Relaxed structures: In0.5Al0.0625Ga0.4375As/In0.125Al0.75Ga0.125As0.5625Sb0.4375 on InP(001)

Each layer is strained to the substrate's lattice, and an alloy is one quasirandom cell.

Bulk In0.125Al0.75Ga0.125As0.5625Sb0.4375, strained in its (001) plane (12 Al, 9 As, 2 Ga, 2 In and 7 Sb atoms), relaxed in r2SCAN+rVV10:
32
Lattice="8.3226 0 0 0 8.3226 0 0 0 11.9177" pbc="T T T"
Al 0.027 8.317 0.573
Al 4.137 0.114 0.653
Al 0.122 4.141 0.677
Al 4.023 4.062 0.764
Sb 2.06 0.039 2.243
Sb 6.263 0.076 2.204
As 2.04 4.097 2.209
Sb 6.266 4.119 2.182
Al 2.062 6.106 3.586
Al 6.267 6.248 3.704
Al 2.059 2.201 3.802
Ga 6.284 2.118 3.881
As 4.141 2.219 5.192
Sb 4.119 6.122 5.177
As 0.042 2.131 5.273
Sb 0.054 6.225 5.263
Ga 0.115 0.114 6.691
In 4.03 0.085 6.703
Al 0.02 4.065 6.8
Al 4.145 4.076 6.816
As 6.259 4.188 8.134
As 2.065 4.109 8.221
Sb 6.335 8.273 8.215
As 1.964 0.045 8.305
Al 1.978 6.22 9.578
Al 2.049 2.098 9.689
Al 6.365 6.094 9.677
In 6.249 2.188 9.811
As 0.045 6.182 11.138
Sb 4.14 6.212 11.119
As 0.131 2.111 11.215
As 4.014 2.122 11.184

A superlattice of the two layers (20 Al, 36 As, 12 Ga, 16 In and 12 Sb atoms), relaxed in r2SCAN:
96
Lattice="8.3226 0 0 0 8.3226 0 0 0 35.4223" pbc="T T T"
In 0.046 0.07 0.737
In 4.118 0.08 0.715
Ga 4.144 4.083 0.704
In 0.008 4.1 0.768
As 6.115 4.115 2.145
As 6.238 0.037 2.228
As 2.201 4.206 2.216
As 2.09 8.257 2.351
Ga 2.13 6.192 3.691
In 6.202 6.212 3.7
In 2.122 2.113 3.79
In 6.193 2.107 3.791
As 0.11 6.129 5.101
As 4.057 6.239 5.228
As 8.321 2.183 5.28
As 4.156 2.073 5.405
Ga 0.039 4.206 6.628
Ga 4.132 4.202 6.65
In 0.034 8.27 6.638
Ga 4.119 8.273 6.665
As 6.249 4.278 7.936
As 2.083 4.172 8.045
As 6.136 8.211 8.047
As 2.181 8.32 8.155
In 6.211 2.12 9.437
Ga 2.115 6.212 9.446
Al 6.211 6.207 9.431
Ga 2.12 2.12 9.456
As 8.319 6.245 10.707
As 0.109 2.078 10.837
As 4.166 6.133 10.829
As 4.059 2.193 10.954
In 0.04 4.211 12.332
In 0.038 8.273 12.343
In 4.139 8.281 12.34
Ga 4.117 4.213 12.356
As 6.149 4.184 13.73
As 2.172 4.294 13.861
As 2.092 8.196 13.943
As 6.248 8.312 13.858
In 2.106 2.102 15.298
In 6.223 2.132 15.327
Ga 2.113 6.228 15.389
In 6.224 6.202 15.384
As 0.11 6.214 16.843
As 0.017 2.11 16.852
As 4.151 2.108 16.905
As 4.064 6.226 16.898
Al 0.028 0.016 18.148
Al 4.14 0.022 18.193
Al 0.107 4.146 18.22
Al 4.062 4.149 18.271
Sb 6.255 0.045 19.747
As 2.063 4.095 19.696
Sb 6.268 4.16 19.725
Sb 2.073 0.057 19.78
Al 2.057 6.1 21.077
Al 2.079 2.221 21.31
Al 6.274 6.253 21.268
Ga 6.264 2.122 21.373
As 0.038 2.138 22.746
As 4.143 2.227 22.703
Sb 4.101 6.122 22.682
Sb 0.075 6.222 22.773
Ga 0.12 0.124 24.164
In 4.023 0.088 24.195
Al 0.02 4.058 24.281
Al 4.142 4.081 24.314
As 6.263 4.188 25.606
As 2.057 4.106 25.695
Sb 6.342 8.267 25.682
As 1.954 0.048 25.781
Al 1.967 6.218 27.036
Al 2.037 2.099 27.148
Al 6.372 6.089 27.139
In 6.256 2.183 27.269
Sb 4.136 6.208 28.55
As 4.008 2.124 28.607
As 0.045 6.177 28.6
As 0.133 2.112 28.677
Al 0.025 8.314 29.937
Al 4.131 0.116 29.973
Al 0.129 4.14 30.054
Al 4.011 4.056 30.097
Sb 6.238 0.084 31.525
Sb 6.241 4.1 31.504
Sb 2.078 0.028 31.573
As 2.06 4.095 31.574
Al 2.098 6.114 32.936
Al 6.213 6.24 32.982
Al 2.072 2.174 33.137
Ga 6.247 2.115 33.213
As 0.03 2.103 34.524
Sb 0.009 6.231 34.472
As 4.127 2.181 34.563
Sb 4.142 6.15 34.55
